Relaxed structures from a DFT study of the gas-phase oxidative addition Ir(acac)(CO) + CH3OH → IrH(CH3O)(acac)(CO); acac: acetylacetonate

They can include metastable forms and fragments. Learned potentials proposed many of the starting structures.

A free molecule (7 C, 11 H, 1 Ir and 4 O atoms, singlet), relaxed in ωB97X-D3(BJ):
23
pbc="F F F"
Ir 1.246 0.382 -0.1
C -2.689 2.246 -0.187
H -2.573 2.743 -1.163
H -3.71 1.855 -0.094
H -2.517 3.007 0.589
C -1.643 1.166 -0.058
O -0.447 1.582 -0.157
C -2.046 -0.164 0.169
H -3.118 -0.354 0.227
C -1.191 -1.253 0.385
C -1.77 -2.609 0.697
H -1.381 -2.946 1.67
H -1.42 -3.328 -0.059
H -2.867 -2.602 0.721
O 0.086 -1.226 0.357
C 4.002 -0.671 -0.059
H 4.615 -1.478 0.381
H 4.107 -0.73 -1.159
H 4.432 0.295 0.274
O 2.673 -0.848 0.352
C 2.304 1.844 -0.467
O 2.929 2.771 -0.711
H 0.98 0.318 -1.609

The reactants' complex (7 C, 11 H, 1 Ir and 4 O atoms, singlet), relaxed in ωB97X-D3(BJ):
23
pbc="F F F"
Ir -0.203 1.362 0.263
C 1.727 -2.227 -1.204
H 1.342 -3.207 -1.511
H 2.449 -2.36 -0.383
H 2.268 -1.769 -2.047
C 0.632 -1.293 -0.755
O 1.034 -0.134 -0.377
C -0.699 -1.717 -0.773
H -0.888 -2.733 -1.118
C -1.83 -0.959 -0.39
C -3.201 -1.587 -0.474
H -3.666 -1.569 0.523
H -3.833 -0.983 -1.142
H -3.166 -2.621 -0.841
O -1.836 0.237 0.035
C -1.18 2.783 0.833
O -1.776 3.703 1.2
C 2.147 2.698 1.695
H 3.167 3.103 1.608
H 1.469 3.479 2.062
H 2.123 1.841 2.384
O 1.673 2.323 0.389
H 2.248 1.632 0.022
